Relaxed surfaces of LiZr15Hf4ScO39 (P1)

Miller indices refer to the conventional cell with roughly a = 7.3 Å, b = 7.5 Å, c = 14.4 Å, alpha = 100.6°, beta = 80.9°, gamma = 114.2°. A slab's termination, or an adsorbate's site, needn't be the most stable one. Unless it was free, the lattice is the bulk crystal's, which may come from another functional.

A (011) slab (8 Hf, 2 Li, 78 O, 2 Sc and 30 Zr atoms), relaxed in r2SCAN with the first 46 atoms held:
120
Lattice="7.3181 0 0 1.9931 16.6021 0 0 0 26.6428" pbc="T T F"
Zr 2.374 12.581 11.252
O 5.951 8.459 11.436
Zr 7.836 9.7 11.536
O 2.43 10.456 11.57
O 4.363 12.191 11.63
Zr 6.285 12.919 11.602
O 8.16 14.141 11.697
O 3.442 5.796 11.765
Zr 4.425 10.041 11.908
O 4.483 1.878 12.141
O 5.369 14.822 12.143
Li 6.355 16.459 12.216
Zr 5.345 6.628 12.402
O 1.617 2.449 12.537
O 6.336 10.864 12.549
Zr 3.509 3.714 12.697
O 5.412 4.485 12.703
O 7.341 6.208 12.748
Zr 1.938 6.946 12.775
O 3.82 8.209 12.87
O 8.392 16.483 12.88
Zr 7.406 4.08 13.019
O 8.272 8.786 13.339
O 2.117 12.625 13.304
Hf 1.036 0.683 13.548
O 1.979 4.874 13.703
O 6.583 13.239 13.748
O 3.041 0.291 13.815
O 3.084 15.192 13.831
Zr 8.47 14.473 13.856
O 6.836 2.277 14.017
Sc 4.973 1.16 14.089
O 4.088 10.571 14.084
Zr 5.079 14.805 14.244
O 5.122 6.675 14.44
O 3.924 2.885 14.53
Zr 5.994 11.397 14.728
O 2.267 7.261 14.905
O 6.983 15.628 14.913
Zr 4.142 8.516 15.002
O 6.055 9.263 15.035
O 7.983 10.98 15.083
Zr 2.579 11.724 15.1
O 4.466 12.962 15.205
O 7.041 4.593 15.28
Zr 8.044 8.839 15.385
O 4.3 12.511 7.128
O 7.756 12.743 7.419
O 5.358 9.259 7.523
O 2.219 9.676 7.902
Hf 5.915 13.405 7.88
Zr 4.128 10.67 8.051
O 4.497 15.02 8.185
Sc 2.729 14.008 8.259
O 7.205 6.941 8.367
O 0.783 3.198 8.644
Zr 8.143 11.129 8.561
O 8.737 15.364 8.674
O 3.773 7.268 8.884
Zr 1.704 7.763 8.941
O 5.207 3.848 9.059
O 2.563 12.059 9.114
Zr 7.224 4.835 9.2
O 1.883 5.662 9.163
Zr 5.659 8.129 9.206
O 2.866 1.126 9.467
O 7.495 9.339 9.464
Zr 3.825 5.262 9.71
O 6.007 13.834 9.812
O 4.536 9.896 9.89
Zr 4.669 1.931 10.12
Hf 4.813 15.645 10.122
O 6.682 1.411 10.192
Hf 1.281 2.194 10.317
O 5.646 6.134 10.29
O 3.081 14.336 10.331
O 6.733 16.4 10.419
O 3.152 3.467 10.61
O 7.766 11.708 10.589
Hf 8.765 15.9 10.565
O 7.638 4.052 11.009
O 1.609 7.865 10.952
O 1.313 0.141 11.235
O 0.779 0.706 15.584
O 8.857 13.559 15.713
Zr 1.606 5.422 15.888
O 5.32 1.366 16.106
O 2.636 9.675 16.084
Hf 7.142 2.561 16.246
O 1.759 3.34 16.279
Hf 5.554 5.726 16.339
O 7.369 7.024 16.297
O 4.762 15.3 16.372
Hf 3.771 2.821 16.49
O 3.598 5.028 16.515
O 4.451 7.623 16.818
O 5.795 11.459 16.773
Zr 6.631 16.145 16.904
O 5.556 3.707 17.098
O 2.921 12.04 17.217
Zr 4.756 13.323 17.434
Zr 3.194 16.572 17.394
O 3.223 1.016 17.529
O 7.735 9.326 17.516
O 8.544 15.761 17.545
O 6.682 14.127 17.636
Zr 8.724 13.632 17.703
O 0.372 1.65 17.946
O 1.431 5.702 17.957
Zr 2.261 10.244 18.112
O 3.219 14.47 18.278
Li 3.058 5.147 18.35
O 5.873 6.361 18.437
Zr 7.758 7.405 18.356
Zr 6.199 10.779 18.578
O 4.236 9.906 18.665
O 8.191 11.668 18.747
Zr 4.497 7.87 18.758
O 2.287 8.257 19
O 5.269 12.377 19.149

A (011) slab (8 Hf, 2 Li, 78 O, 2 Sc and 30 Zr atoms), relaxed in r2SCAN with the first 47 atoms held:
120
Lattice="7.3181 0 0 1.9931 16.6021 0 0 0 28.0957" pbc="T T F"
Hf 8.817 15.974 11.842
O 7.65 4.038 12.088
O 1.502 7.869 12.063
Zr 2.374 12.581 12.341
O 5.951 8.459 12.524
Zr 7.836 9.7 12.624
O 2.43 10.456 12.658
O 4.363 12.191 12.718
Zr 6.285 12.919 12.691
O 8.16 14.141 12.785
O 3.442 5.796 12.853
Zr 4.425 10.041 12.996
O 4.483 1.878 13.229
O 5.369 14.822 13.232
Li 6.355 16.459 13.304
Zr 5.345 6.628 13.491
O 1.617 2.449 13.626
O 6.336 10.864 13.637
Zr 3.509 3.714 13.785
O 5.412 4.485 13.791
O 7.341 6.208 13.837
Zr 1.938 6.946 13.864
O 3.82 8.209 13.958
O 8.392 16.483 13.969
Zr 7.406 4.08 14.107
O 8.272 8.786 14.427
O 2.117 12.625 14.393
Hf 1.036 0.683 14.636
O 1.979 4.874 14.792
O 6.583 13.239 14.836
O 3.041 0.291 14.903
Zr 8.47 14.473 14.945
O 3.084 15.192 14.92
O 6.836 2.277 15.105
Sc 4.973 1.16 15.177
O 4.088 10.571 15.172
Zr 5.079 14.805 15.332
O 5.122 6.675 15.529
O 3.924 2.885 15.619
Zr 5.994 11.397 15.816
O 2.267 7.261 15.993
O 6.983 15.628 16.001
Zr 4.142 8.516 16.09
O 6.055 9.263 16.123
O 7.983 10.98 16.171
Zr 2.579 11.724 16.189
O 4.466 12.962 16.294
Li 2.31 12.577 7.231
O 4.054 12.623 8.096
O 8.132 12.957 8.429
O 5.118 9.078 8.58
O 2.19 9.774 8.944
Hf 5.859 13.456 8.865
Zr 4.148 10.668 9.151
O 4.519 15.014 9.244
O 6.11 11.528 9.266
O 7.186 6.942 9.44
Sc 2.643 14.106 9.473
O 0.75 3.177 9.723
Zr 8.141 11.197 9.651
O 8.79 15.543 9.895
Zr 1.665 7.773 10.05
O 5.192 3.837 10.146
O 3.713 7.28 10.078
Zr 7.204 4.827 10.291
O 1.853 5.663 10.253
Zr 5.632 8.115 10.283
O 2.609 12.095 10.264
O 7.49 9.356 10.515
O 2.838 1.077 10.615
Zr 3.8 5.257 10.81
O 6.019 13.777 10.817
O 4.548 9.915 10.964
Zr 4.677 1.927 11.229
Hf 4.85 15.644 11.199
O 6.69 1.464 11.443
Hf 1.277 2.194 11.402
O 5.639 6.125 11.361
O 3.099 14.434 11.523
O 6.751 16.414 11.531
O 3.151 3.455 11.695
O 7.758 11.722 11.67
Zr 8.057 8.884 16.439
O 0.909 0.763 16.68
O 6.987 4.558 16.679
O 8.832 13.564 16.785
Zr 1.523 5.541 17.089
O 2.675 9.708 17.15
O 5.369 1.471 17.26
Hf 7.272 2.474 17.293
O 1.814 3.441 17.34
O 7.36 7.085 17.345
O 4.763 15.308 17.447
Hf 5.557 5.938 17.488
Hf 3.636 2.694 17.598
O 4.207 7.434 17.874
O 5.843 11.482 17.856
Zr 6.665 16.11 18.011
O 4.523 4.322 18.083
O 2.937 12.083 18.281
O 7.759 9.398 18.508
O 8.607 15.779 18.538
Zr 3.251 16.487 18.527
Zr 4.803 13.259 18.569
O 3.245 0.927 18.693
Zr 8.755 13.6 18.798
O 6.713 14.18 18.758
O 0.411 1.648 19.006
O 1.6 5.886 18.96
Zr 2.272 10.263 19.215
O 3.238 14.482 19.395
O 5.968 6.411 19.465
Zr 7.747 7.548 19.493
Zr 6.235 10.676 19.687
O 4.227 9.987 19.773
O 8.207 11.732 19.811
Zr 4.568 7.964 19.895
O 2.297 8.352 20.046
O 5.313 12.366 20.229
O 6.376 8.723 20.679

A (011) slab (8 Hf, 2 Li, 78 O, 2 Sc and 30 Zr atoms), relaxed in r2SCAN with the first 47 atoms held:
120
Lattice="7.3181 0 0 1.9931 16.6021 0 0 0 28.0957" pbc="T T F"
Hf 8.817 15.974 11.842
O 7.65 4.038 12.088
O 1.502 7.869 12.063
Zr 2.374 12.581 12.341
O 5.951 8.459 12.524
Zr 7.836 9.7 12.624
O 2.43 10.456 12.658
O 4.363 12.191 12.718
Zr 6.285 12.919 12.691
O 8.16 14.141 12.785
O 3.442 5.796 12.853
Zr 4.425 10.041 12.996
O 4.483 1.878 13.229
O 5.369 14.822 13.232
Li 6.355 16.459 13.304
Zr 5.345 6.628 13.491
O 1.617 2.449 13.626
O 6.336 10.864 13.637
Zr 3.509 3.714 13.785
O 5.412 4.485 13.791
O 7.341 6.208 13.837
Zr 1.938 6.946 13.864
O 3.82 8.209 13.958
O 8.392 16.483 13.969
Zr 7.406 4.08 14.107
O 8.272 8.786 14.427
O 2.117 12.625 14.393
Hf 1.036 0.683 14.636
O 1.979 4.874 14.792
O 6.583 13.239 14.836
O 3.041 0.291 14.903
Zr 8.47 14.473 14.945
O 3.084 15.192 14.92
O 6.836 2.277 15.105
Sc 4.973 1.16 15.177
O 4.088 10.571 15.172
Zr 5.079 14.805 15.332
O 5.122 6.675 15.529
O 3.924 2.885 15.619
Zr 5.994 11.397 15.816
O 2.267 7.261 15.993
O 6.983 15.628 16.001
Zr 4.142 8.516 16.09
O 6.055 9.263 16.123
O 7.983 10.98 16.171
Zr 2.579 11.724 16.189
O 4.466 12.962 16.294
Li 2.311 12.564 7.244
O 4.057 12.62 8.09
O 8.126 12.955 8.42
O 5.119 9.078 8.579
O 2.189 9.777 8.936
Hf 5.862 13.453 8.868
Zr 4.147 10.666 9.151
O 4.52 15.012 9.243
O 6.109 11.526 9.272
O 7.185 6.94 9.439
Sc 2.644 14.108 9.473
O 0.75 3.176 9.722
Zr 8.14 11.194 9.653
O 8.786 15.54 9.894
Zr 1.665 7.771 10.05
O 5.19 3.835 10.144
O 3.713 7.278 10.075
Zr 7.204 4.826 10.291
O 1.852 5.662 10.255
Zr 5.632 8.112 10.283
O 2.605 12.099 10.263
O 7.489 9.354 10.513
O 2.838 1.076 10.614
Zr 3.8 5.255 10.811
O 6.019 13.776 10.819
O 4.544 9.912 10.965
Zr 4.676 1.929 11.229
Hf 4.851 15.645 11.199
O 6.691 1.463 11.443
Hf 1.278 2.195 11.401
O 5.639 6.124 11.363
O 3.099 14.436 11.523
O 6.751 16.414 11.531
O 3.148 3.453 11.693
O 7.758 11.723 11.672
Zr 8.057 8.883 16.431
O 0.915 0.762 16.682
O 6.985 4.56 16.688
O 8.834 13.56 16.788
Zr 1.525 5.535 17.075
O 2.67 9.706 17.149
O 5.375 1.481 17.273
Hf 7.275 2.469 17.288
O 1.813 3.444 17.342
O 7.364 7.086 17.352
Hf 5.56 5.939 17.479
O 4.767 15.301 17.454
Hf 3.636 2.697 17.595
O 4.238 7.466 17.887
O 5.863 11.497 17.862
Zr 6.665 16.118 18.008
O 4.498 4.347 18.07
O 2.944 12.082 18.286
O 7.765 9.39 18.518
O 8.611 15.776 18.531
Zr 3.253 16.492 18.531
Zr 4.804 13.271 18.56
O 3.246 0.932 18.694
Zr 8.757 13.609 18.795
O 6.712 14.182 18.77
O 0.413 1.648 19.009
O 1.629 5.902 18.951
Zr 2.283 10.258 19.2
O 3.241 14.479 19.399
O 5.978 6.411 19.47
Zr 7.764 7.536 19.489
O 4.26 9.955 19.687
Zr 6.257 10.707 19.692
O 8.216 11.725 19.818
Zr 4.563 7.947 19.911
O 2.313 8.359 20.072
O 5.312 12.359 20.237
O 6.366 8.733 20.653

A (100) slab (8 Hf, 2 Li, 78 O, 2 Sc and 30 Zr atoms), relaxed in r2SCAN with the first 46 atoms held:
120
Lattice="7.4666 0 0 -2.6474 14.2018 0 0 0 28.5005" pbc="T T F"
O 6.676 1.54 11.791
O 0.507 5.976 11.829
O 2.754 13.059 11.767
O 4.765 9.533 11.874
Zr 3.044 10.834 12.044
Zr -0.997 10.616 12.277
Zr 4.847 13.794 12.266
Zr 0.795 13.568 12.499
O 1.725 0.664 12.685
O 6.06 4.216 12.835
O -0.16 8.675 12.764
O 1.086 11.353 12.775
O 3.509 7.3 13.134
O 4.723 11.793 13.061
O 4.223 1.155 13.186
Hf 2.504 2.451 13.367
Zr 5.912 2.217 13.58
Hf 4.312 5.404 13.609
Hf 0.235 5.122 13.761
O 6.035 6.455 13.992
O 6.746 0.3 14.061
O 0.598 3.014 14.073
O 2.946 10.024 14.15
O 4.133 3.431 14.35
O -0.887 10.449 14.445
O 0.396 13.128 14.465
O 1.086 6.864 14.598
Zr -0.619 8.218 14.715
Zr 1.202 11.185 14.94
Zr 2.829 8.017 14.957
Zr 4.623 10.979 15.166
O 3.512 6.045 15.397
O 4.894 8.744 15.426
O 2.909 12.267 15.358
O 2.411 1.641 15.469
O 6.05 2.097 15.734
O 1.08 9.165 15.719
O -0.072 4.752 15.799
O -2.058 12.77 15.834
Li 1.522 5.63 15.993
Zr 3.689 14.065 16.024
Zr 0.696 2.809 16.281
Zr -0.348 13.84 16.253
Zr 4.088 2.629 16.486
O 2.38 3.925 16.67
O 0.465 11.894 16.732
O 3.884 6.911 7.359
O -1.543 9.504 7.566
O 2.148 9.826 7.805
O 3.425 12.485 7.789
Li 4.204 5.068 8.016
Zr 2.458 7.879 8.286
Zr 4.193 10.782 8.291
Zr 5.703 7.531 8.437
Zr 0.114 10.377 8.519
O -1.474 11.818 8.537
O 5.937 5.59 8.62
O 0.359 8.038 8.719
O 5.417 1.053 8.864
O 0.917 12.275 8.942
O 1.669 1.305 9.013
O 3.007 4.046 9.078
O 4.078 8.652 9.252
Zr 2.673 13.269 9.494
Zr -0.772 13.51 9.498
Zr 3.664 2.224 9.642
Zr 7.072 1.95 9.866
O 5.422 3.211 10.067
O 2.288 6.803 10.079
O 3.542 11.31 10.095
O 4.726 13.957 10.136
O 0.436 3.812 10.283
O 3.553 0.157 10.446
O -0.231 9.95 10.43
O 5.945 7.327 10.528
Sc 6.148 4.998 10.607
Hf 2.163 4.749 10.861
Zr 0.519 7.908 11.001
Zr 3.968 7.731 11.248
O 2.24 9.043 11.333
O 2.92 2.857 11.413
O -0.882 12.611 11.445
O 4.161 5.543 11.462
O 4.389 0.406 16.754
O -0.72 7.425 16.887
O 0.554 0.805 17.075
O 4.987 4.373 17.142
O 4.224 10.574 17.128
O 2.976 7.856 17.155
Sc 3.394 5.659 17.414
Hf -0.824 5.453 17.648
Zr 4.973 8.66 17.755
O 1.273 6.03 17.993
Zr 0.989 8.346 17.998
O -0.083 3.439 18.11
O 3.595 13.267 18.077
O -0.722 9.664 18.202
O 3.612 2.13 18.432
O -0.219 13.692 18.379
O 1.737 10.193 18.488
O 4.986 6.571 18.583
Zr 0.08 11.514 18.677
Zr 3.505 11.203 18.919
Zr 4.488 0.174 19.025
Zr -2.192 14.141 19.028
O 3.156 4.727 19.301
O 4.248 9.431 19.42
O -1.966 12.14 19.503
O 6.235 1.165 19.559
O 1.732 12.384 19.655
O 0.882 7.72 19.867
O 1.164 1.615 20.009
Hf -0.462 3.068 20.016
Hf 1.529 5.853 20.122
Zr 2.944 2.642 20.23
Hf 4.685 5.527 20.332
O 3.747 0.957 20.73
O 5.083 3.613 20.772
O 1.167 3.97 20.913
O 3.168 6.307 21.261

A (2-11) slab (12 Hf, 3 Li, 117 O, 3 Sc and 45 Zr atoms), relaxed in r2SCAN with the first 60 atoms held:
180
Lattice="13.6815 0 0 4.8422 14.1939 0 0 0 24.5358" pbc="T T F"
O 12.569 1.466 11.134
O 8.017 4.233 11.131
O 10.27 2.772 11.245
O 5.77 5.606 11.216
O 3.55 7.067 11.151
O 14.969 8.458 11.215
O 12.737 9.918 11.159
O 10.451 11.295 11.211
O 8.22 12.781 11.158
O 5.929 14.151 11.223
O 6.811 1.576 11.345
O 11.524 7.229 11.314
O 6.978 10.08 11.314
O 16.132 12.933 11.317
Zr 3.089 0.833 11.444
Hf 12.194 3.579 11.391
O 2.209 4.355 11.353
Zr 7.803 6.44 11.419
Zr 3.288 9.3 11.429
Zr 12.448 12.134 11.43
Zr 10.415 0.673 11.626
Zr 15.169 6.342 11.634
Zr 10.644 9.188 11.623
Zr 6.123 12.043 11.62
Hf 5.985 3.503 11.678
O 4.248 2.467 11.899
O 8.912 8.116 11.928
O 4.379 10.988 11.916
O 13.543 13.815 11.935
O 13.422 5.193 11.983
O 1.745 2.007 12.646
O 10.911 4.785 12.619
O 6.456 7.627 12.614
O 15.625 10.466 12.64
O 11.098 13.31 12.638
Li 14.425 3.764 12.764
Zr 13.718 0.902 12.948
Zr 4.715 6.558 12.936
Zr 13.883 9.398 12.933
Zr 9.364 12.253 12.927
Hf 9.175 3.741 12.956
Hf 7.347 0.796 13.139
Zr 12.051 6.436 13.136
Zr 7.551 9.298 13.125
Zr 16.71 12.16 13.129
O 3.665 0.022 13.24
O 12.9 2.865 13.227
Sc 3.067 3.601 13.159
O 3.88 8.517 13.236
O 13.035 11.357 13.238
O 8.329 5.654 13.251
O 14.065 7.274 13.327
O 9.553 10.144 13.34
O 11.577 0.203 13.388
O 9.29 1.667 13.353
O 5.014 4.441 13.373
O 2.654 5.838 13.404
O 11.786 8.668 13.402
O 7.263 11.524 13.396
O 5.029 12.991 13.352
Li 7.846 3.793 7.308
O 16.872 11.497 7.365
O 11.171 2.524 7.542
O 7.713 0.269 7.649
O 5.377 1.848 7.577
O 14.432 4.593 7.581
O 6.433 5.247 7.608
O 12.28 5.955 7.596
O 10.037 7.539 7.576
O 14.712 13.171 7.569
O 3.096 3.072 7.676
O 7.856 8.768 7.662
O 5.451 10.285 7.678
O 13.294 10.475 7.732
O 8.749 13.335 7.749
O 9.128 4.921 7.75
O 4.209 7.605 7.793
Zr 9.7 0.999 7.877
Zr 14.239 6.732 7.948
O 15.274 8.472 7.928
O 10.779 11.418 7.938
Zr 4.999 12.33 7.948
O 1.357 0.254 8.025
Hf 5.016 3.838 7.994
Hf 12.447 3.988 8.017
Zr 8.121 6.653 8.029
Zr 9.751 9.603 7.951
Zr 3.297 0.989 8.109
Zr 3.522 9.548 8.077
Zr 12.729 12.368 8.09
O 8.368 2.441 8.694
O 17.488 13.892 8.792
O 3.814 5.053 9.072
O 13.01 7.849 9.077
O 8.548 10.704 9.119
Zr 6.59 1.236 9.179
Hf 2.01 4.01 9.235
Zr 11.178 6.879 9.205
Zr 6.702 9.746 9.213
Zr 15.971 12.509 9.193
Zr 14.015 9.665 9.38
Zr 9.514 12.528 9.388
O 13.557 3.124 9.528
Zr 4.811 6.852 9.485
O 10.191 0.432 9.634
Hf 13.952 1.005 9.596
O 5.837 3.219 9.634
Sc 9.355 4.026 9.584
O 14.966 5.995 9.606
O 6.837 7.428 9.582
O 10.555 8.901 9.596
O 6.132 11.826 9.583
O 11.423 4.668 9.666
O 16.009 10.332 9.67
O 11.526 13.274 9.674
O 4.463 0.561 9.796
O 2.197 1.942 9.79
O 9.16 6.257 9.832
O 13.802 11.878 9.796
O 4.663 9.025 9.858
O 6.029 1.097 14.748
O 1.497 3.871 14.674
O 10.704 6.702 14.754
O 6.201 9.545 14.763
O 15.365 12.411 14.753
O 3.787 2.5 14.864
O 9.387 4.032 14.935
O 12.996 5.382 14.858
O 4.967 6.867 14.935
O 8.49 8.201 14.893
O 3.974 11.056 14.889
O 13.133 13.924 14.906
O 13.839 1.205 14.966
O 14.005 9.711 14.958
O 9.46 12.554 14.958
Zr 10.298 0.492 15.149
Hf 5.717 3.246 15.103
Zr 14.996 6.114 15.146
Zr 10.488 8.949 15.15
Zr 5.971 11.783 15.151
Zr 3.911 0.383 15.347
Zr 4.138 8.92 15.346
Zr 13.289 11.76 15.342
Hf 13.131 3.239 15.394
Zr 8.682 6.005 15.369
O 11.409 2.155 15.516
O 16.047 7.874 15.507
O 11.486 10.751 15.482
O 6.97 13.569 15.513
O 6.937 4.821 15.772
Hf 2.587 3.416 16.369
Zr 7.117 0.587 16.497
O 4.46 4.448 16.503
Zr 11.836 6.25 16.475
Zr 7.318 9.086 16.475
Zr 16.445 11.962 16.482
Hf 0.861 0.529 16.602
Sc 10.278 3.4 16.588
Zr 5.589 6.212 16.625
O 13.739 7.258 16.607
Zr 14.776 9.058 16.61
O 9.2 10.083 16.631
Zr 10.238 11.897 16.611
O 4.65 12.956 16.63
O 8.871 1.787 16.665
O 1.899 5.222 16.808
O 11.2 8.134 16.797
O 6.644 10.953 16.81
O 15.707 13.807 16.821
O 2.685 1.409 16.921
O 6.248 2.376 16.883
O 12.151 4.19 16.93
O 7.494 6.989 16.909
O 16.67 9.874 16.914
O 12.137 12.714 16.927
Li 7.642 3.431 17.046
O 9.879 5.438 16.971
O 5.298 8.262 16.986
O 14.464 11.125 16.967
O 9.923 13.957 16.96
